Relaxed surfaces of Zr3Tc2In (P4/mmm)

Miller indices refer to the conventional cell with roughly a = 3.4 Å, c = 10.3 Å. A slab's termination, or an adsorbate's site, needn't be the most stable one. Unless it was free, the lattice is the bulk crystal's, which may come from another functional.

A (001) slab with Tc2Zr3 beyond the crystal's formula (InTc4Zr6), relaxed in r2SCAN+rVV10:
11
Lattice="3.3503 0 0 0 3.3503 0 0 0 31.4418" pbc="T T F"
Zr 0 0 7.515
Tc 1.675 1.675 8.913
Zr 0 0 10.645
Tc 1.675 1.675 12.289
Zr 0 0 13.775
In 1.675 1.675 15.721
Zr 0 0 17.666
Tc 1.675 1.675 19.152
Zr 0 0 20.797
Tc 1.675 1.675 22.528
Zr 0 0 23.927

A (001) slab with In beyond the crystal's formula (In2Tc2Zr3), relaxed in r2SCAN+rVV10:
7
Lattice="3.3503 0 0 0 3.3503 0 0 0 25.1708" pbc="T T F"
In 1.675 1.675 7.53
Zr 0 0 9.428
Tc 1.675 1.675 10.926
Zr 0 0 12.585
Tc 1.675 1.675 14.245
Zr 0 0 15.742
In 1.675 1.675 17.64

A (001) slab with Zr beyond the crystal's formula (InTc2Zr4), relaxed in r2SCAN+rVV10:
7
Lattice="3.3503 0 0 0 3.3503 0 0 0 25.1708" pbc="T T F"
Zr 0 0 7.554
Tc 1.675 1.675 9.006
Zr 0 0 10.599
In 1.675 1.675 12.585
Zr 0 0 14.572
Tc 1.675 1.675 16.165
Zr 0 0 17.616

A (001) slab with In2Zr beyond the crystal's formula (In3Tc2Zr4), relaxed in r2SCAN+rVV10:
9
Lattice="3.3503 0 0 0 3.3503 0 0 0 28.4932" pbc="T T F"
In 1.675 1.675 7.262
Zr 0 0 9.152
Tc 1.675 1.675 10.751
Zr 0 0 12.272
In 1.675 1.675 14.247
Zr 0 0 16.221
Tc 1.675 1.675 17.743
Zr 0 0 19.341
In 1.675 1.675 21.231

A (001) slab with In3 beyond the crystal's formula (In4Tc2Zr3), relaxed in r2SCAN+rVV10:
9
Lattice="3.3503 0 0 0 3.3503 0 0 0 29.0707" pbc="T T F"
In 0 0 7.149
In 1.675 1.675 9.403
Zr 0 0 11.4
Tc 1.675 1.675 12.884
Zr 0 0 14.535
Tc 1.675 1.675 16.187
Zr 0 0 17.671
In 1.675 1.675 19.668
In 0 0 21.922
